Relaxed structures: Im-3m V(111) on Pnma IrGe(101)

4 cells of V(111) on 2 of IrGe(101), with [1-21] along [010]; the film is strained by −0.7% and −2.7% in the plane and +2.8% along its normal. The learned potential PET-MAD placed the film on the substrate, for up to three pairs of terminations. DFT then relaxed up to 6 Å on each side of the interface, with the rest of the substrate held and the rest of the film rigid, and the same atoms of each slab alone.

The interface (Ge24Ir24V56), relaxed in r2SCAN+rVV10:
104
Lattice="7.1016 0 0 0 8.3684 0 0 0 38.4" pbc="T T F"
Ge 0.878 4.125 7.492
Ge 4.429 4.125 7.492
Ge 0.882 0.563 8.025
Ge 4.433 0.563 8.025
Ir 2.655 2.366 8.187
Ir 6.206 2.366 8.187
Ir 0.885 6.476 8.339
Ir 4.436 6.476 8.339
Ir 2.659 -0.001 9.833
Ir 6.21 -0.001 9.833
Ir 0.886 4.107 9.937
Ir 4.436 4.107 9.937
Ge 2.662 5.872 9.933
Ge 6.212 5.872 9.933
Ge 2.664 2.381 10.63
Ge 6.215 2.381 10.63
Ge 0.885 0.283 11.557
Ge 4.436 0.283 11.557
Ge 0.889 5.189 12.213
Ge 4.44 5.189 12.213
Ir 0.889 2.697 12.337
Ir 4.44 2.697 12.337
Ir 2.664 6.907 12.289
Ir 6.215 6.907 12.289
Ir 4.488 0.491 14.047
Ir 2.819 4.632 13.978
Ir 0.825 0.392 14.079
Ge 2.632 2.145 14.155
Ge 6.235 2.242 14.175
Ir 6.029 4.737 14.17
Ge 2.767 7.107 14.665
Ge 6.138 7.146 14.857
Ge 0.95 5.003 15.437
Ge 4.344 4.962 15.95
Ge 4.403 1.625 16.321
Ge 0.888 1.351 16.399
Ir 2.479 3.266 16.481
Ir 6.303 3.059 16.553
Ir 1.319 7.277 16.622
Ir 4.222 7.493 16.632
Ir 0.393 5.025 17.844
Ge 6.317 7.327 17.812
Ir 2.74 1.048 18.165
Ir 3.168 5.446 18.166
Ir 5.513 1.188 18.827
Ge 1.848 3.268 18.989
Ge 5.432 5.186 19.127
Ge 1.868 7.325 19.127
V 4.325 7.483 19.629
V 0.635 1.112 19.696
V 4.261 3.065 19.661
V 0.774 5.305 20.174
V 6.642 3.166 20.529
V 6.63 7.411 20.605
V 3.135 1.098 20.669
V 3.143 5.271 20.712
V 5.494 1.092 21.497
V 1.939 3.154 21.576
V 5.459 5.284 21.622
V 1.946 7.398 21.657
V 0.706 1.105 22.385
V 4.331 3.151 22.382
V 4.31 7.394 22.405
V 0.775 5.26 22.539
V 3.117 1.092 23.257
V 6.666 3.153 23.296
V 3.155 5.259 23.281
V 6.642 7.383 23.298
V 5.478 1.088 24.198
V 1.93 3.147 24.193
V 5.463 5.256 24.195
V 1.924 7.374 24.215
V 0.693 1.081 25.094
V 4.265 3.16 25.072
V 0.712 5.258 25.077
V 4.269 7.366 25.089
V 3.039 1.079 25.925
V 6.59 3.171 25.925
V 3.039 5.263 25.925
V 6.59 7.355 25.925
V 5.401 1.079 26.79
V 1.85 3.171 26.79
V 5.401 5.263 26.79
V 1.85 7.355 26.79
V 0.661 1.079 27.676
V 4.212 3.171 27.676
V 0.661 5.263 27.676
V 4.212 7.356 27.676
V 3.029 1.081 28.566
V 6.579 3.173 28.566
V 3.029 5.265 28.566
V 6.579 7.357 28.566
V 5.392 1.078 29.527
V 1.841 3.17 29.527
V 5.392 5.262 29.527
V 1.841 7.354 29.527
V 0.659 1.077 30.136
V 4.21 3.17 30.136
V 0.659 5.262 30.136
V 4.21 7.354 30.136
V 3.019 1.079 30.941
V 6.57 3.172 30.941
V 3.019 5.264 30.941
V 6.57 7.356 30.941

The strained slab of Im-3m V(111) alone (V56), relaxed in r2SCAN+rVV10:
56
Lattice="7.1016 0 0 0 8.3684 0 0 0 24" pbc="T T F"
V 0.854 0.99 6.568
V 4.41 3.075 6.568
V 0.866 5.174 6.569
V 4.411 7.265 6.568
V 3.21 0.988 7.314
V 6.762 3.082 7.314
V 3.212 5.172 7.314
V 6.762 7.264 7.314
V 5.58 0.988 8.004
V 2.029 3.08 8.005
V 5.58 5.172 8.006
V 2.029 7.264 8.005
V 0.84 0.989 8.961
V 4.391 3.08 8.962
V 0.84 5.173 8.962
V 4.391 7.265 8.962
V 3.203 0.989 9.8
V 6.754 3.081 9.801
V 3.203 5.173 9.801
V 6.754 7.265 9.801
V 5.559 0.989 10.677
V 2.008 3.081 10.677
V 5.559 5.173 10.677
V 2.008 7.265 10.677
V 0.796 0.99 11.617
V 4.347 3.081 11.617
V 0.796 5.174 11.617
V 4.347 7.266 11.617
V 3.136 0.992 12.433
V 6.687 3.084 12.433
V 3.136 5.176 12.433
V 6.687 7.268 12.433
V 5.497 0.992 13.298
V 1.947 3.084 13.298
V 5.497 5.176 13.298
V 1.947 7.269 13.298
V 0.758 0.992 14.184
V 4.309 3.084 14.184
V 0.758 5.177 14.184
V 4.309 7.269 14.184
V 3.125 0.994 15.074
V 6.676 3.086 15.074
V 3.125 5.178 15.074
V 6.676 7.27 15.074
V 5.489 0.991 16.035
V 1.938 3.083 16.035
V 5.489 5.176 16.035
V 1.938 7.268 16.035
V 0.756 0.991 16.644
V 4.306 3.083 16.644
V 0.756 5.175 16.644
V 4.306 7.267 16.644
V 3.116 0.993 17.448
V 6.666 3.085 17.448
V 3.116 5.177 17.448
V 6.666 7.269 17.448
